Relaxed point defects in C9S2H32 (C2)

Each is one defect in a periodic cell, named by the atoms that it adds and removes. Nearby atoms may have rearranged, and its site needn't be the most stable one. Unless it was free, the lattice is the bulk crystal's, which may come from another functional.

B in place of one C atom (BC26H96S6, charge -1), loosely relaxed in r2SCAN+rVV10:
129
Lattice="6.0853 -9.1042 0.0116 6.0853 9.1042 0.0116 -0.1873 0 11.7355" pbc="T T T"
B 6.094 -9.088 0.014
C 6.08 3.07 0.013
H 7.658 -5.495 0.284
H 9.598 -3.776 0.31
H 3.516 -0.747 0.328
H 7.652 0.587 0.305
H 9.576 2.289 0.339
H 7.659 6.706 0.284
C 4.206 -6.048 0.626
C 4.224 0.033 0.609
C 4.204 6.115 0.605
H 5.074 -6.534 1.071
H 5.109 -0.407 1.069
H 5.089 5.677 1.067
H 3.745 -5.366 1.344
H 9.808 -2.329 1.34
H 3.734 0.704 1.315
S 6.51 -3.024 1.504
S 6.505 3.057 1.5
S 0.454 0.02 1.612
H 3.275 -2.291 2.279
H 9.374 0.719 2.279
H 3.265 3.756 2.259
H 8.226 -0.616 2.533
H 2.155 2.384 2.521
H 8.243 5.461 2.538
C 2.905 -3.011 3.009
C 8.975 0.018 3.012
C 2.891 3.04 2.992
H 5.697 -5.437 3.358
H 3.729 -3.626 3.376
H 9.8 -0.594 3.379
H 5.692 0.631 3.358
H 3.724 2.444 3.37
H 5.694 6.732 3.353
H 4.55 -6.746 3.699
H 4.533 -0.669 3.702
H 4.549 5.408 3.687
H 2.44 -2.477 3.839
H 8.516 0.557 3.842
H 2.427 3.575 3.823
C 5.341 -6.128 4.124
C 5.336 -0.063 4.121
C 5.344 6.025 4.108
H 8.224 -2.506 4.332
H 2.136 0.522 4.341
H 8.226 3.562 4.339
H 6.166 -6.77 4.434
H 6.16 -0.703 4.437
H 6.172 5.387 4.424
H 6.894 -3.596 4.815
H 0.82 -0.557 4.826
H 6.894 2.479 4.825
H 4.961 -5.572 4.983
H 4.958 0.494 4.98
H 4.962 6.569 4.974
C 7.76 -3.033 5.167
C 1.686 0 5.186
C 7.763 3.039 5.177
H 8.487 -3.718 5.606
H 2.413 -0.685 5.625
H 8.488 2.353 5.615
H 4.541 -2.315 5.835
H 10.618 0.715 5.815
H 4.539 3.761 5.829
H 7.442 -2.314 5.924
H 1.366 0.716 5.946
H 7.444 3.761 5.93
H 9.571 -0.685 6.136
H 3.495 2.352 6.144
H 3.496 -3.718 6.153
C 4.223 -3.033 6.592
C 10.299 0 6.575
C 4.221 3.039 6.582
H 7.022 -5.573 6.777
H 7.025 0.494 6.778
H 7.02 6.569 6.785
H 5.089 -3.596 6.944
H 11.164 -0.558 6.935
H 5.089 2.479 6.934
H 5.817 -6.771 7.325
H 5.823 -0.703 7.321
H 5.811 5.386 7.334
H 3.759 -2.506 7.427
H 9.848 0.522 7.42
H 3.757 3.562 7.42
C 6.642 -6.129 7.636
C 6.647 -0.063 7.637
C 6.639 6.024 7.65
H 9.543 -2.477 7.92
H 3.467 0.557 7.917
H 9.557 3.574 7.936
H 7.433 -6.746 8.061
H 7.45 -0.67 8.057
H 7.434 5.408 8.071
H 6.286 -5.438 8.402
H 8.254 -3.626 8.383
H 2.183 -0.594 8.38
H 6.291 0.631 8.4
H 8.26 2.443 8.389
H 6.288 6.731 8.406
C 9.079 -3.011 8.75
C 3.008 0.018 8.747
C 9.093 3.04 8.767
H 3.757 -0.616 9.226
H 9.828 2.384 9.238
H 3.741 5.462 9.221
H 8.709 -2.29 9.48
H 2.609 0.719 9.481
H 8.718 3.756 9.499
S 11.523 0.018 10.158
S 5.47 -3.023 10.256
S 5.485 3.055 10.256
H 8.238 -5.366 10.414
H 2.174 -2.328 10.419
H 8.248 0.706 10.443
H 6.908 -6.534 10.688
H 6.874 -0.407 10.69
H 6.893 5.678 10.693
C 7.777 -6.048 11.132
C 7.76 0.033 11.149
C 7.778 6.116 11.155
H 2.385 -3.775 11.448
H 8.469 -0.746 11.429
H 2.408 2.289 11.418
H 4.326 -5.494 11.475
H 4.332 0.587 11.454
H 4.325 6.706 11.476
C 5.899 -3.023 11.745

B in place of one C atom (BC26H96S6, charge +1, atomic moments summing to 1.2 μB), loosely relaxed in r2SCAN+rVV10:
129
Lattice="6.0853 -9.1042 0.0116 6.0853 9.1042 0.0116 -0.1873 0 11.7355" pbc="T T T"
C 6.101 -3.002 0.033
C 6.088 3.08 0.018
H 7.646 -5.509 0.313
H 7.717 0.564 0.304
H 7.676 6.659 0.342
H 9.598 -3.763 0.371
H 3.483 -0.77 0.359
H 9.623 2.267 0.371
C 4.226 -6.03 0.619
C 4.169 0.037 0.623
C 4.209 6.146 0.603
H 5.112 -6.44 1.104
H 5.059 -0.381 1.095
H 5.103 5.735 1.072
H 3.737 -5.336 1.306
H 9.819 -2.258 1.305
H 3.686 0.722 1.323
S 6.48 -3.006 1.532
S 6.48 3.049 1.52
S 0.401 0.028 1.631
H 3.329 -2.3 2.275
H 9.445 0.721 2.266
H 3.302 3.749 2.262
H 8.299 -0.617 2.517
H 2.156 2.412 2.526
H 8.267 5.466 2.539
C 2.934 -3.009 3.006
C 9.05 0.012 2.997
C 2.912 3.043 2.998
H 5.718 0.615 3.349
H 5.721 -5.451 3.35
H 3.745 -3.632 3.388
H 9.859 -0.613 3.383
H 3.725 2.421 3.378
H 5.725 6.705 3.354
H 4.55 -6.745 3.707
H 4.554 -0.684 3.708
H 4.553 5.409 3.697
H 2.477 -2.465 3.835
H 8.594 0.557 3.825
H 2.459 3.589 3.827
C 5.358 -6.137 4.118
C 5.358 -0.071 4.119
C 5.356 6.016 4.117
H 8.224 -2.518 4.313
H 2.152 0.519 4.343
H 8.229 3.556 4.33
H 6.178 -6.78 4.443
H 6.181 -0.709 4.445
H 6.175 5.374 4.445
H 6.889 -3.605 4.803
H 0.821 -0.571 4.83
H 6.896 2.465 4.818
H 4.984 -5.569 4.972
H 4.981 0.498 4.971
H 4.975 6.582 4.97
C 7.759 -3.042 5.151
C 1.688 -0.007 5.18
C 7.764 3.029 5.166
H 8.485 -3.727 5.591
H 2.416 -0.69 5.621
H 8.492 2.344 5.606
H 10.618 0.716 5.829
H 4.538 3.75 5.84
H 4.543 -2.319 5.855
H 7.44 -2.318 5.903
H 1.366 0.716 5.932
H 7.444 3.751 5.92
H 9.568 -0.69 6.141
H 3.498 -3.727 6.166
H 3.491 2.344 6.154
C 4.225 -3.043 6.606
C 10.297 -0.007 6.581
C 4.219 3.028 6.593
H 7 -5.57 6.786
H 7.002 0.496 6.786
H 7.007 6.581 6.788
H 11.164 -0.571 6.931
H 5.088 2.464 6.941
H 5.094 -3.605 6.954
H 5.806 -6.782 7.314
H 5.803 -0.71 7.312
H 5.808 5.372 7.312
H 3.76 -2.519 7.444
H 9.833 0.519 7.419
H 3.755 3.554 7.43
C 6.626 -6.139 7.639
C 6.626 -0.072 7.638
C 6.627 6.014 7.64
H 9.507 -2.468 7.925
H 3.39 0.556 7.934
H 9.526 3.589 7.929
H 7.43 -0.685 8.048
H 7.433 -6.746 8.05
H 7.431 5.408 8.06
H 6.263 -5.453 8.407
H 8.237 -3.635 8.37
H 2.124 -0.614 8.375
H 6.266 0.614 8.408
H 8.259 2.422 8.378
H 6.258 6.703 8.403
C 9.049 -3.012 8.753
C 2.933 0.011 8.761
C 9.072 3.044 8.757
H 3.684 -0.618 9.242
H 9.827 2.413 9.231
H 3.715 5.463 9.222
H 8.653 -2.303 9.483
H 2.538 0.72 9.492
H 8.683 3.751 9.493
S 11.583 0.029 10.137
S 5.542 3.046 10.239
S 5.499 -3.01 10.275
H 8.295 0.715 10.431
H 8.243 -5.338 10.451
H 2.155 -2.259 10.455
H 6.868 -6.442 10.653
H 6.923 -0.388 10.661
H 6.868 5.736 10.686
C 7.755 -6.031 11.138
C 7.813 0.03 11.132
C 7.764 6.144 11.156
H 4.334 -5.507 11.444
H 2.372 -3.768 11.385
H 8.501 -0.777 11.395
H 2.358 2.266 11.386
H 4.297 6.663 11.418
H 4.266 0.572 11.452
B 5.903 -9.088 11.746

B in place of one C atom (BC26H96S6, atomic moments summing to 0.6 μB), loosely relaxed in r2SCAN+rVV10:
129
Lattice="6.0853 -9.1042 0.0116 6.0853 9.1042 0.0116 -0.1873 0 11.7355" pbc="T T T"
C 6.158 3.03 0.018
C 6.204 -3 0.057
H 1.914 -2.418 0.14
H 7.922 0.659 0.179
H 7.99 -5.274 0.288
H 3.877 -0.902 0.336
H 9.852 2.192 0.255
H 3.665 5.331 0.442
C 4.472 -0.01 0.533
C 4.334 -6.047 0.589
C 4.417 6.113 0.55
H 5.405 -0.29 1.022
H 5.337 5.688 0.954
H 5.25 -6.387 1.073
H 10.139 -2.218 1.24
S 0.706 0.013 1.249
H 3.909 0.662 1.182
H 3.739 -5.475 1.303
S 6.637 -3.02 1.538
S 6.569 2.972 1.506
H 9.631 0.612 2.201
H 3.403 -2.358 2.285
H 3.412 3.667 2.294
H 8.405 -0.652 2.457
H 2.15 2.428 2.515
H 8.287 5.45 2.497
C 9.148 -0.02 2.948
C 2.949 -3.047 3
C 2.937 2.997 3.012
H 5.671 -5.379 3.338
H 5.731 0.611 3.33
H 5.776 6.615 3.319
H 3.721 -3.692 3.423
H 9.905 -0.644 3.428
H 3.687 2.312 3.414
H 4.539 5.379 3.647
H 4.612 -6.77 3.66
H 4.672 -0.763 3.723
H 8.656 0.599 3.7
H 2.466 -2.481 3.799
H 2.503 3.58 3.827
C 5.327 -6.076 4.104
C 5.414 -0.07 4.122
C 5.357 5.955 4.081
H 2.167 0.427 4.224
H 8.212 3.515 4.347
H 8.212 -2.444 4.415
H 6.134 5.278 4.441
H 6.181 -6.631 4.494
H 6.279 -0.625 4.488
H 0.821 -0.629 4.72
H 6.871 -3.569 4.765
H 6.906 2.385 4.8
H 4.845 -5.525 4.913
H 4.976 0.501 4.943
H 4.98 6.55 4.916
C 1.654 -0.02 5.076
C 7.72 -3.032 5.192
C 7.764 2.951 5.168
H 8.434 -3.745 5.609
H 2.355 -0.644 5.634
H 8.506 2.264 5.579
H 1.269 0.767 5.726
H 4.514 3.405 5.804
H 4.394 -2.119 5.935
H 10.622 0.74 5.858
H 7.436 3.639 5.949
H 7.367 -2.369 5.984
H 9.517 -0.633 6.098
H 3.405 -3.563 6.262
H 3.473 2.085 6.384
C 10.301 -0.031 6.561
C 4.07 -2.82 6.706
C 4.236 2.809 6.676
H 6.245 -5.206 6.812
H 11.151 -0.67 6.811
H 6.939 6.497 6.835
H 6.963 0.517 6.934
H 5.115 2.283 7.05
H 4.944 -3.315 7.131
H 5.765 5.205 7.18
H 5.987 -6.849 7.429
H 5.633 -0.566 7.413
H 7.611 -6.091 7.496
H 3.536 -2.286 7.495
H 9.913 0.431 7.47
H 3.845 3.471 7.452
C 6.537 -5.919 7.583
C 6.531 5.849 7.613
C 6.55 -0.079 7.75
H 9.53 -2.475 7.931
H 9.582 3.607 7.883
H 7.331 5.239 8.035
H 7.278 -0.833 8.055
H 1.519 -0.338 8.224
H 8.223 -3.621 8.324
H 8.365 2.382 8.317
H 6.086 6.457 8.402
H 6.302 -5.513 8.569
H 6.329 0.566 8.603
C 9.058 -3.046 8.731
C 9.154 3.029 8.704
H 1.64 1.295 8.843
H 9.932 2.419 9.167
H 3.706 5.383 9.163
B 1.42 0.025 9.362
H 8.689 -2.367 9.5
H 8.735 3.704 9.451
H 1.932 1.284 9.625
S 11.795 -0.009 10.024
H 2.267 -0.36 10.11
H 8.317 -5.472 10.334
S 5.587 -2.975 10.313
H 2.499 -2.776 10.309
H 8.436 0.675 10.274
S 5.567 3.094 10.251
H 6.928 5.771 10.647
H 7.257 -0.579 10.728
H 6.86 -6.317 10.948
C 8.082 0.038 11.087
C 7.907 5.951 11.088
C 7.868 -5.975 11.193
H 4.51 0.488 11.324
H 4.434 6.554 11.31
H 8.898 -0.596 11.436
H 4.394 -5.416 11.47
H 2.399 2.284 11.494
H 8.304 5.021 11.494
C 11.843 -0.005 11.68
